Relaxed structures from a DFT study of atomic Cl adsorbed on Si-terminated C54-TiSi2(111) precovered with 4.4 CH3CH(CH3)O per nm²

They can include metastable forms and reference structures, such as a clean host or a free molecule. Learned potentials proposed many of the starting structures, and made any amorphous part.

A slab (C18H42O6Si48Ti24), relaxed in rev-vdW-DF2 with the first 30 atoms held:
138
Lattice="11.8869 0 0 -3.2621 11.4608 0 0 0 25" pbc="T T F"
Si 0.07 2.651 6
Si 6.014 2.651 6
Si 2.945 6.471 6
Si 8.889 6.471 6
Si -0.123 10.292 6
Si 5.82 10.292 6
Si 3.042 1.896 6.934
Si 8.986 1.896 6.934
Si -0.026 5.716 6.934
Si 5.917 5.716 6.934
Si 2.849 9.536 6.934
Si 8.792 9.536 6.934
Ti 5.072 0.384 7.256
Ti 11.016 0.384 7.256
Ti 2.004 4.204 7.256
Ti 7.947 4.204 7.256
Ti -1.065 8.024 7.256
Ti 4.879 8.024 7.256
Ti -0.968 3.448 8.19
Ti 4.975 3.448 8.19
Ti 1.907 7.269 8.19
Ti 7.85 7.269 8.19
Ti -1.162 11.089 8.19
Ti 4.782 11.089 8.19
Si 1.062 1.936 8.512
Si 7.005 1.936 8.512
Si 3.937 5.757 8.512
Si 9.88 5.757 8.512
Si 0.868 9.577 8.512
Si 6.812 9.577 8.512
Si 3.989 1.208 9.439
Si 0.915 5.022 9.444
Si -2.114 8.854 9.447
Si 3.82 8.861 9.441
Si 9.921 1.172 9.453
Si 6.856 5.019 9.456
Si 8.875 3.439 9.713
Si 2.92 3.456 9.713
Si -0.143 7.275 9.7
Si 5.794 7.278 9.705
Si 2.727 11.097 9.738
Si 8.657 11.079 9.731
Si -0.074 2.712 10.538
Si 2.821 6.48 10.539
Si 8.762 6.495 10.525
Si 5.881 2.702 10.559
Si 5.731 10.347 10.724
Si -0.191 10.362 10.677
Ti 1.952 1.199 11.05
Ti 7.907 1.216 11.122
Ti -1.097 4.993 11.088
Ti 4.863 4.989 11.119
Ti 1.813 8.787 11.085
Ti 7.771 8.784 11.065
Ti 1.918 4.222 11.939
Ti 7.834 4.22 11.872
Ti -1.151 8.056 11.871
Ti 4.789 8.079 11.887
Ti 10.89 0.318 11.98
Ti 4.939 0.38 11.977
Si 3.976 2.72 12.169
Si 9.867 2.728 12.245
Si 0.791 6.501 12.175
Si 6.734 6.537 12.207
Si -2.148 10.334 12.166
Si 3.738 10.389 12.199
Si 0.328 2.352 12.851
Si 9.069 6.404 12.879
Si 3.13 6.472 12.893
Si 6.262 2.513 13.093
Si 0.253 9.456 13.451
Si 5.66 9.562 13.701
O 6.851 10.812 13.798
O 0.767 11.079 13.751
O 1.268 3.392 13.867
H 11.42 0.63 14.669
H 4.03 1.432 14.683
H 6.416 5.164 14.688
H 1.728 0.523 14.82
O 6.303 2.486 14.786
H -0.022 6.903 14.777
H 0.844 5.123 14.879
C 3.877 0.392 15.009
H 9.161 1.536 14.974
O 0.478 8.899 15.017
C 1.109 4.087 15.14
C 7.364 11.424 15.051
H 8.126 3.392 15.212
H 3.234 4.494 15.179
H 4.886 6.845 15.31
O 5.307 9.502 15.317
H -0.961 3.495 15.404
H -2.09 8.066 15.397
H 8.733 9.799 15.357
H 5.948 0.05 15.492
H 3.368 8.795 15.516
C 2.48 0.235 15.569
C 7.101 3.334 15.635
C 0.028 7.66 15.585
C 9.558 0.811 15.7
C 6.509 4.727 15.693
C 2.463 4.053 15.83
C 8.023 10.395 15.946
H -0.965 10.664 15.891
C 4.968 0.007 15.986
C -0.007 3.462 15.954
H 8.737 0.189 16.066
H 2.754 3.017 16.054
C 4.321 8.783 16.077
H 0.229 2.415 16.2
H 5.509 4.683 16.15
H 2.025 7.054 16.159
C -1.365 7.803 16.179
H 7.145 5.393 16.298
C 4.8 7.358 16.276
H 2.369 0.889 16.448
H 7.294 9.727 16.417
H 1.532 10.462 16.386
H 9.988 1.365 16.549
H -1.683 6.844 16.619
C 1.05 7.243 16.628
H 8.588 10.918 16.733
H 4.979 0.733 16.813
H 2.43 4.62 16.771
H 5.79 7.366 16.759
H -0.136 4.013 16.899
H 4.11 6.791 16.919
H 7.476 1.675 17.003
C 7.147 2.719 17.027
H -1.381 8.571 16.968
H 0.725 6.329 17.147
H 3.864 10.55 17.273
H 1.167 8.04 17.379
C 4.159 9.502 17.41
H 6.146 2.758 17.485
H 7.838 3.289 17.668
H 3.386 9.005 18.015
H 5.106 9.474 17.97

A slab (C18H42O6Si48Ti24), relaxed in rev-vdW-DF2 with the first 30 atoms held:
138
Lattice="11.8869 0 0 -3.2621 11.4608 0 0 0 25" pbc="T T F"
Si 0.07 2.651 6
Si 6.014 2.651 6
Si 2.945 6.471 6
Si 8.889 6.471 6
Si -0.123 10.292 6
Si 5.82 10.292 6
Si 3.042 1.896 6.934
Si 8.986 1.896 6.934
Si -0.026 5.716 6.934
Si 5.917 5.716 6.934
Si 2.849 9.536 6.934
Si 8.792 9.536 6.934
Ti 5.072 0.384 7.256
Ti 11.016 0.384 7.256
Ti 2.004 4.204 7.256
Ti 7.947 4.204 7.256
Ti -1.065 8.024 7.256
Ti 4.879 8.024 7.256
Ti -0.968 3.448 8.19
Ti 4.975 3.448 8.19
Ti 1.907 7.269 8.19
Ti 7.85 7.269 8.19
Ti -1.162 11.089 8.19
Ti 4.782 11.089 8.19
Si 1.062 1.936 8.512
Si 7.005 1.936 8.512
Si 3.937 5.757 8.512
Si 9.88 5.757 8.512
Si 0.868 9.577 8.512
Si 6.812 9.577 8.512
Si 3.993 1.2 9.447
Si 9.922 1.181 9.448
Si 0.915 5.024 9.445
Si -2.119 8.858 9.447
Si 3.825 8.853 9.447
Si 6.853 5.016 9.453
Si 8.874 3.44 9.706
Si 2.92 3.452 9.715
Si -0.147 7.275 9.697
Si 5.8 7.273 9.705
Si 2.733 11.086 9.745
Si 8.659 11.086 9.736
Si 5.875 2.701 10.543
Si 2.821 6.469 10.535
Si 8.749 6.495 10.521
Si -0.065 2.721 10.556
Si -0.188 10.357 10.692
Si 5.73 10.36 10.704
Ti 1.954 1.198 11.058
Ti 7.901 1.219 11.114
Ti -1.102 5.004 11.077
Ti 4.86 4.98 11.127
Ti 1.819 8.774 11.082
Ti 7.755 8.79 11.08
Ti 1.907 4.218 11.941
Ti 7.844 4.229 11.863
Ti -1.15 8.067 11.867
Ti 4.79 8.074 11.872
Ti 10.884 0.331 11.996
Ti 4.966 0.371 11.974
Si 3.962 2.7 12.179
Si 9.88 2.745 12.212
Si 0.782 6.508 12.184
Si 6.717 6.509 12.214
Si -2.172 10.337 12.178
Si 3.774 10.365 12.216
Si 0.354 2.313 12.88
Si 9.057 6.441 12.871
Si 3.117 6.479 12.889
Si 6.271 2.511 13.04
Si 6.068 9.435 13.535
Si 0.117 9.463 13.517
O 0.808 11.018 13.766
O 6.741 11 13.797
O 1.218 3.445 13.87
H 4.493 1.292 14.739
O 6.393 2.531 14.73
H 10.354 1.287 14.757
H 8.541 4.153 14.836
H 0.687 5.21 14.778
H 5.585 6.923 14.928
H -0.449 6.992 14.928
C 4.174 0.291 15.057
C 10.103 0.268 15.088
H 2.098 0.886 15.059
C 0.96 4.19 15.1
H 6.087 4.552 15.096
O 0.248 8.94 15.093
O 6.237 8.889 15.099
H 7.997 0.772 15.196
H 10.783 3.554 15.264
H 3.071 4.643 15.262
H 2.891 10.945 15.307
H -3.009 11.048 15.275
H -2.396 8.442 15.429
H 3.603 8.371 15.4
C 6.56 3.676 15.586
C 2.824 0.405 15.732
C 5.656 7.719 15.698
C -0.343 7.782 15.699
C 8.777 0.312 15.817
C 8.041 3.958 15.798
C -0.188 3.571 15.872
C 2.264 4.21 15.875
C 2.005 11.152 15.922
C 7.988 11.168 15.908
H -0.821 10.888 16.047
H 5.2 10.774 16.14
H 0.06 2.545 16.183
H 2.548 3.184 16.15
C 4.26 8.031 16.214
C -1.724 8.118 16.238
H 8.525 3.091 16.271
H 7.728 10.195 16.34
H 8.185 4.836 16.445
H 7.576 7.022 16.402
H 1.588 7.08 16.374
H 1.68 10.223 16.404
H 2.932 1.032 16.631
H 5.557 0.424 16.689
H 11.496 0.405 16.724
H 8.899 0.936 16.718
H 4.789 3.143 16.722
H 3.82 7.124 16.657
H 9.726 7.226 16.712
H -0.392 4.163 16.778
H 2.161 4.804 16.794
C 0.603 7.319 16.794
C 6.591 7.277 16.81
C 5.847 3.376 16.898
H 4.296 8.81 16.993
H -1.664 8.915 16.996
H 0.204 6.427 17.3
H 6.182 6.399 17.33
H 6.32 2.514 17.394
H 0.73 8.113 17.547
H 6.715 8.088 17.546
H 5.905 4.237 17.581

A slab (C18H42O6Si48Ti24), relaxed in rev-vdW-DF2 with the first 30 atoms held:
138
Lattice="11.8869 0 0 -3.2621 11.4608 0 0 0 25" pbc="T T F"
Si 0.07 2.651 6
Si 6.014 2.651 6
Si 2.945 6.471 6
Si 8.889 6.471 6
Si -0.123 10.292 6
Si 5.82 10.292 6
Si 3.042 1.896 6.934
Si 8.986 1.896 6.934
Si -0.026 5.716 6.934
Si 5.917 5.716 6.934
Si 2.849 9.536 6.934
Si 8.792 9.536 6.934
Ti 5.072 0.384 7.256
Ti 11.016 0.384 7.256
Ti 2.004 4.204 7.256
Ti 7.947 4.204 7.256
Ti -1.065 8.024 7.256
Ti 4.879 8.024 7.256
Ti -0.968 3.448 8.19
Ti 4.975 3.448 8.19
Ti 1.907 7.269 8.19
Ti 7.85 7.269 8.19
Ti -1.162 11.089 8.19
Ti 4.782 11.089 8.19
Si 1.062 1.936 8.512
Si 7.005 1.936 8.512
Si 3.937 5.757 8.512
Si 9.88 5.757 8.512
Si 0.868 9.577 8.512
Si 6.812 9.577 8.512
Si 3.983 1.196 9.433
Si 9.928 1.183 9.443
Si 0.91 5.022 9.448
Si -2.12 8.848 9.447
Si 3.814 8.858 9.437
Si 6.856 5.021 9.451
Si 8.863 3.444 9.718
Si 2.918 3.454 9.718
Si -0.141 7.279 9.703
Si 5.79 7.28 9.697
Si 2.722 11.092 9.731
Si 8.661 11.082 9.735
Si -0.059 2.729 10.542
Si 2.8 6.481 10.539
Si 8.746 6.472 10.505
Si 5.889 2.725 10.558
Si 5.744 10.335 10.718
Si -0.203 10.354 10.677
Ti 1.965 1.201 11.053
Ti 7.911 1.197 11.071
Ti -1.118 4.999 11.092
Ti 4.836 5.005 11.084
Ti 1.81 8.795 11.095
Ti 7.766 8.77 11.072
Ti 1.917 4.226 11.943
Ti 7.859 4.22 11.933
Ti -1.147 8.065 11.877
Ti 4.783 8.065 11.875
Ti 4.934 0.344 11.983
Ti 10.892 0.313 11.981
Si 3.971 2.744 12.172
Si 9.899 2.698 12.181
Si 0.784 6.503 12.187
Si 6.715 6.518 12.189
Si -2.157 10.332 12.162
Si 3.742 10.353 12.186
Si 0.367 2.301 12.845
Si 9.044 6.48 12.84
Si 6.33 2.309 12.887
Si 3.127 6.473 12.893
Si 0.308 9.429 13.466
Si 5.712 9.508 13.68
O 0.728 11.105 13.743
O 6.804 10.843 13.819
O 1.171 3.426 13.883
O 7.156 3.442 13.918
H 3.916 1.47 14.62
H 6.235 5.162 14.579
H 11.109 0.868 14.7
H 1.669 0.575 14.788
H 8.786 1.564 14.819
H 0.557 5.167 14.785
C 3.815 0.428 14.968
C 6.708 4.273 15.034
O 0.72 8.782 14.955
C 10.383 0.123 15.065
C 0.832 4.144 15.104
H 10.671 3.431 15.155
H 8.695 5.127 15.169
H 4.821 3.244 15.303
H 4.978 6.646 15.283
H -1.085 6.711 15.329
H -1.945 8.256 15.281
O 5.463 9.294 15.307
H 2.901 4.696 15.415
C 2.417 0.255 15.528
H 5.91 0.282 15.459
H 3.506 8.621 15.498
C 9.164 0.866 15.581
H 8.586 10.085 15.579
C -0.341 3.5 15.817
C 7.937 4.678 15.827
H -1.057 10.676 15.803
C 4.936 0.111 15.943
H 8.364 0.169 15.858
C 5.705 3.527 15.89
C 2.095 4.169 15.947
C -1.26 7.644 15.885
C 4.461 8.592 16.058
C 7.839 10.713 16.085
H -0.076 2.492 16.174
H 2.425 3.14 16.151
C 0.052 8.363 16.152
H 6.165 2.622 16.313
H 8.376 3.802 16.328
H 1.381 6.682 16.28
C 4.889 7.147 16.256
H 1.631 10.526 16.269
H 2.306 0.871 16.434
H 9.444 1.445 16.475
H 7.662 5.421 16.592
H 7.153 10.066 16.64
H -0.619 4.111 16.691
H 5.374 4.17 16.72
H 4.862 0.766 16.825
H 5.865 7.112 16.768
H -1.754 7.403 16.84
H -0.161 9.265 16.761
H 8.369 11.368 16.795
H 1.916 4.671 16.909
H 4.15 6.603 16.864
C 1.025 7.492 16.929
H 1.894 8.074 17.256
H 3.963 10.35 17.256
C 4.322 9.321 17.392
H 0.539 7.059 17.817
H 5.298 9.357 17.9
H 3.62 8.796 18.056

A slab (C18H42O6Si48Ti24), relaxed in rev-vdW-DF2 with the first 30 atoms held:
138
Lattice="11.8869 0 0 -3.2621 11.4608 0 0 0 25" pbc="T T F"
Si 0.07 2.651 6
Si 6.014 2.651 6
Si 2.945 6.471 6
Si 8.889 6.471 6
Si -0.123 10.292 6
Si 5.82 10.292 6
Si 3.042 1.896 6.934
Si 8.986 1.896 6.934
Si -0.026 5.716 6.934
Si 5.917 5.716 6.934
Si 2.849 9.536 6.934
Si 8.792 9.536 6.934
Ti 5.072 0.384 7.256
Ti 11.016 0.384 7.256
Ti 2.004 4.204 7.256
Ti 7.947 4.204 7.256
Ti -1.065 8.024 7.256
Ti 4.879 8.024 7.256
Ti -0.968 3.448 8.19
Ti 4.975 3.448 8.19
Ti 1.907 7.269 8.19
Ti 7.85 7.269 8.19
Ti -1.162 11.089 8.19
Ti 4.782 11.089 8.19
Si 1.062 1.936 8.512
Si 7.005 1.936 8.512
Si 3.937 5.757 8.512
Si 9.88 5.757 8.512
Si 0.868 9.577 8.512
Si 6.812 9.577 8.512
Si 3.991 1.205 9.442
Si 0.914 5.023 9.446
Si -2.116 8.855 9.447
Si 3.822 8.858 9.443
Si 9.922 1.175 9.451
Si 6.852 5.018 9.455
Si 8.874 3.436 9.71
Si 2.92 3.456 9.716
Si -0.145 7.274 9.698
Si 5.796 7.277 9.706
Si 2.728 11.091 9.737
Si 8.657 11.083 9.735
Si -0.072 2.72 10.542
Si 5.873 2.704 10.546
Si 2.821 6.474 10.541
Si 8.751 6.49 10.516
Si 5.73 10.348 10.722
Si -0.193 10.361 10.682
Ti 1.954 1.2 11.052
Ti 7.9 1.216 11.116
Ti -1.102 4.999 11.085
Ti 4.865 4.987 11.131
Ti 1.812 8.782 11.082
Ti 7.765 8.784 11.071
Ti 1.91 4.218 11.944
Ti 7.843 4.231 11.866
Ti -1.143 8.068 11.867
Ti 4.79 8.077 11.881
Ti 10.882 0.317 11.988
Ti 4.951 0.374 11.97
Si 3.973 2.715 12.183
Si 9.871 2.726 12.226
Si 0.787 6.503 12.181
Si 6.726 6.528 12.227
Si -2.159 10.34 12.176
Si 3.747 10.376 12.209
Si 0.341 2.318 12.852
Si 3.123 6.478 12.896
Si 9.06 6.45 12.863
Si 6.284 2.478 13.041
Si 0.189 9.471 13.481
Si 5.757 9.505 13.678
O 6.806 10.863 13.822
O 0.785 11.067 13.759
O 1.217 3.403 13.873
H 11.074 0.914 14.708
H 4.273 1.384 14.722
O 6.482 2.503 14.725
H 8.439 4.314 14.817
H 0.665 5.133 14.83
H -0.161 6.938 14.836
C 4.068 0.352 15.043
H 1.927 0.66 15.035
H 5.91 4.471 15.012
C 10.441 0.095 15.087
H 8.643 1.308 15.062
C 0.961 4.111 15.122
H 5.535 6.574 15.076
O 0.363 8.93 15.053
H 10.803 3.407 15.297
H 3.063 4.604 15.264
O 5.544 9.231 15.301
H 2.895 11.358 15.331
H -2.217 8.173 15.418
H 3.716 8.252 15.368
H 8.852 10.231 15.356
C 6.484 3.689 15.543
C -0.11 7.706 15.633
C 2.713 0.308 15.721
C 9.235 0.708 15.768
C 7.907 4.181 15.773
C -0.164 3.455 15.899
C 2.278 4.132 15.875
C 1.955 11.321 15.901
C 4.644 8.329 15.968
C 8.043 10.666 15.958
H 2.587 3.102 16.102
C 5.294 6.962 16.076
H -0.795 10.758 16.067
H 0.118 2.436 16.21
H 1.885 7.12 16.245
C -1.509 7.886 16.207
H 1.771 10.297 16.245
H 5.326 11.405 16.214
H 7.899 5.153 16.293
H 8.468 3.459 16.385
H 7.466 9.86 16.424
H 2.734 0.973 16.599
H 9.588 1.375 16.571
H 4.617 6.25 16.574
H -1.859 6.937 16.644
H 4.772 3.011 16.701
H 6.226 7.031 16.662
C 0.898 7.298 16.695
H 5.33 0.524 16.771
H -0.38 4.04 16.806
H 2.184 4.686 16.82
H 8.503 11.28 16.75
C 5.799 3.362 16.863
H -1.514 8.655 16.997
H 0.571 6.382 17.209
C 4.335 8.916 17.338
H 3.871 9.907 17.255
H 6.36 2.575 17.391
H 0.994 8.097 17.447
H 5.765 4.252 17.509
H 3.644 8.257 17.885
H 5.262 9.011 17.926

A slab (C18ClH42O6Si48Ti24), relaxed in rev-vdW-DF2 with the first 30 atoms held:
139
Lattice="11.8869 0 0 -3.2621 11.4608 0 0 0 25" pbc="T T F"
Si 0.07 2.651 6
Si 6.014 2.651 6
Si 2.945 6.471 6
Si 8.889 6.471 6
Si -0.123 10.292 6
Si 5.82 10.292 6
Si 3.042 1.896 6.934
Si 8.986 1.896 6.934
Si -0.026 5.716 6.934
Si 5.917 5.716 6.934
Si 2.849 9.536 6.934
Si 8.792 9.536 6.934
Ti 5.072 0.384 7.256
Ti 11.016 0.384 7.256
Ti 2.004 4.204 7.256
Ti 7.947 4.204 7.256
Ti -1.065 8.024 7.256
Ti 4.879 8.024 7.256
Ti -0.968 3.448 8.19
Ti 4.975 3.448 8.19
Ti 1.907 7.269 8.19
Ti 7.85 7.269 8.19
Ti -1.162 11.089 8.19
Ti 4.782 11.089 8.19
Si 1.062 1.936 8.512
Si 7.005 1.936 8.512
Si 3.937 5.757 8.512
Si 9.88 5.757 8.512
Si 0.868 9.577 8.512
Si 6.812 9.577 8.512
Si 3.793 8.842 9.442
Si -2.171 8.854 9.436
Si 4.035 1.214 9.451
Si 9.964 1.216 9.455
Si 0.912 5.023 9.464
Si 6.857 5.017 9.45
Si 2.922 3.436 9.741
Si 8.858 3.436 9.746
Si -0.179 7.286 9.698
Si 5.81 7.275 9.711
Si 2.736 11.091 9.706
Si 8.673 11.099 9.716
Si 2.842 6.525 10.52
Si -0.239 10.292 10.512
Si 5.707 10.306 10.538
Si 8.747 6.513 10.566
Si -0.005 2.718 10.691
Si 5.944 2.731 10.681
Ti 2.02 1.131 11.061
Ti 7.958 1.147 11.086
Ti -1.129 5.024 11.085
Ti 4.821 5.032 11.106
Ti 1.822 8.803 11.092
Ti 7.752 8.795 11.127
Ti 5.021 0.44 11.88
Ti 10.918 0.43 11.89
Ti 4.74 8.028 11.873
Ti 1.893 4.164 11.987
Ti 7.825 4.2 11.991
Ti -1.169 8.024 11.95
Si 3.987 2.704 12.188
Si 9.921 2.722 12.203
Si 0.856 6.488 12.154
Si 6.768 6.536 12.197
Si -2.304 10.327 12.207
Si 3.656 10.313 12.21
Si -0.009 10.377 12.847
Si 5.991 10.227 12.897
Si 3.153 6.316 13.043
Si 9.014 6.439 13.13
Si 0.543 1.741 13.449
Si 6.493 1.81 13.451
O 1.06 3.36 13.758
O 6.943 3.453 13.763
Cl 0.047 7.576 14.192
H 4.527 4.224 14.725
H 10.598 4.452 14.705
H 6.766 5.249 14.719
O 3.051 6.314 14.725
H 1.043 5.134 14.769
O 8.969 6.424 14.81
O 0.981 1.124 14.929
H 5.282 7.7 14.893
H 3.157 10.667 14.852
H 8.783 10.671 14.884
O 6.885 1.23 14.96
C 0.819 4.094 15.038
C 6.667 4.197 15.028
H 2.872 8.366 14.988
H -2.141 8.303 15.24
H 7.293 8.475 15.339
C -0.631 3.965 15.435
H 4.356 0.509 15.465
H 10.96 2.913 15.548
C 5.255 3.931 15.492
C 3.238 7.483 15.55
C 6.468 0.017 15.608
C -2.779 11.431 15.625
H 2.794 3.535 15.718
H 8.722 3.981 15.66
C 9.183 7.501 15.747
H 10.365 0.775 15.833
H 5.11 2.876 15.757
C 4.716 7.628 15.836
H -0.831 10.496 15.811
C 1.785 3.655 16.124
C 7.715 3.883 16.078
C 5.088 0.194 16.223
C 7.836 8.036 16.189
H 5.222 10.916 16.17
H -0.781 4.455 16.408
H 5.051 4.535 16.389
H 5.075 6.742 16.381
H 4.935 8.519 16.438
C 11.171 0.379 16.47
H 7.581 2.875 16.486
C -1.635 10.877 16.458
H 1.476 2.715 16.592
H -0.915 6.62 16.597
H 1.36 7.161 16.589
H 7.232 7.222 16.615
C 4.261 11.146 16.65
H 1.482 10.7 16.651
C 2.42 7.327 16.822
H 1.817 4.447 16.887
H 7.619 4.62 16.891
C -1.895 6.983 16.927
H 5.113 0.945 17.029
H 7.957 8.809 16.963
H 7.512 10.976 17.021
H 2.042 0.209 17.101
H -1.981 10.056 17.101
H 11.457 1.152 17.2
H 7.665 0.542 17.327
H 3.948 10.281 17.253
H 9.456 6.162 17.428
H 2.793 6.479 17.417
H 2.499 8.238 17.435
H -1.735 7.788 17.66

A slab (C18ClH42O6Si48Ti24), relaxed in rev-vdW-DF2 with the first 30 atoms held:
139
Lattice="11.8869 0 0 -3.2621 11.4608 0 0 0 25" pbc="T T F"
Si 0.07 2.651 6
Si 6.014 2.651 6
Si 2.945 6.471 6
Si 8.889 6.471 6
Si -0.123 10.292 6
Si 5.82 10.292 6
Si 3.042 1.896 6.934
Si 8.986 1.896 6.934
Si -0.026 5.716 6.934
Si 5.917 5.716 6.934
Si 2.849 9.536 6.934
Si 8.792 9.536 6.934
Ti 5.072 0.384 7.256
Ti 11.016 0.384 7.256
Ti 2.004 4.204 7.256
Ti 7.947 4.204 7.256
Ti -1.065 8.024 7.256
Ti 4.879 8.024 7.256
Ti -0.968 3.448 8.19
Ti 4.975 3.448 8.19
Ti 1.907 7.269 8.19
Ti 7.85 7.269 8.19
Ti -1.162 11.089 8.19
Ti 4.782 11.089 8.19
Si 1.062 1.936 8.512
Si 7.005 1.936 8.512
Si 3.937 5.757 8.512
Si 9.88 5.757 8.512
Si 0.868 9.577 8.512
Si 6.812 9.577 8.512
Si 3.981 1.182 9.447
Si 9.937 1.2 9.448
Si -2.116 8.85 9.446
Si 3.826 8.853 9.444
Si 0.915 5.018 9.453
Si 6.858 5.024 9.455
Si 2.936 3.44 9.707
Si 8.866 3.455 9.726
Si -0.139 7.271 9.693
Si 5.794 7.278 9.709
Si 2.714 11.087 9.733
Si 8.677 11.081 9.744
Si -0.064 2.709 10.537
Si 2.809 6.517 10.546
Si 8.765 6.459 10.533
Si 5.882 2.728 10.559
Si 5.756 10.344 10.704
Si -0.215 10.353 10.711
Ti 1.806 8.791 11.031
Ti 1.959 1.212 11.115
Ti 7.902 1.195 11.061
Ti -1.063 4.99 11.141
Ti 4.833 5.009 11.093
Ti 7.77 8.765 11.075
Ti 1.923 4.225 11.864
Ti 4.776 8.043 11.896
Ti -1.126 8.055 11.864
Ti 4.931 0.314 11.998
Ti 10.902 0.355 11.974
Ti 7.844 4.214 11.963
Si 3.947 2.724 12.203
Si 9.911 2.705 12.179
Si 0.9 6.533 12.228
Si 6.732 6.512 12.215
Si -2.174 10.345 12.205
Si 3.761 10.325 12.161
Si 6.313 2.279 12.879
Si 9.073 6.478 12.88
Si 0.34 2.482 13.015
Si 3.214 6.326 13.035
Si 0.097 9.344 13.585
Si 6.004 9.438 13.604
O 6.739 10.998 13.748
O 0.824 10.887 13.787
O 7.071 3.439 13.914
H 10.433 1.323 14.608
H 5.936 5.026 14.613
H 4.482 1.177 14.709
O 0.577 2.51 14.682
H 8.024 0.92 14.921
C 10.105 0.351 14.997
H 10.275 3.988 15.001
H -0.362 6.84 15.038
C 4.196 0.18 15.068
H 2.107 0.752 15.139
C 6.511 4.191 15.051
H 0.823 4.539 15.06
Cl 3.268 5.521 15.09
O 0.259 8.821 15.151
O 6.197 9.031 15.197
H 4.698 3.026 15.32
H 8.345 5.328 15.277
H 2.955 10.932 15.296
H -3.069 11.015 15.316
H 5.569 7.064 15.419
H 9.507 8.305 15.362
H 3.548 8.527 15.52
C 0.443 3.639 15.576
C 8.754 0.54 15.651
C 2.869 0.291 15.782
C -0.337 7.666 15.776
C 5.599 3.309 15.879
C -1.021 3.843 15.917
C 7.668 4.703 15.877
C 2.056 11.072 15.911
C 7.93 11.276 15.908
C 5.602 8 16.006
H -0.741 10.777 16.146
H 5.119 11.072 16.096
H 6.14 2.41 16.211
C -1.757 7.992 16.214
H 8.236 3.861 16.294
H 1.773 10.109 16.35
C 4.191 8.4 16.403
H 8.852 1.29 16.452
H 10.469 2.97 16.46
H 2.345 3.234 16.529
H 7.601 10.395 16.467
H 11.488 0.609 16.61
H -1.153 4.73 16.556
H 1.551 7.003 16.61
H 5.559 0.316 16.722
H 3.004 0.95 16.653
H 7.283 5.309 16.708
H 9.67 7.099 16.665
C 1.293 3.374 16.807
H 5.266 3.866 16.768
C 0.548 7.287 16.952
H 3.745 7.621 17.037
H 7.519 7.605 16.95
H -1.756 8.796 16.968
H 4.212 9.341 16.974
C 6.484 7.824 17.234
H 0.939 2.473 17.332
H 1.233 4.228 17.499
H 0.112 6.437 17.499
H 0.629 8.135 17.65
H 6.476 8.744 17.84
H 6.102 7.003 17.86
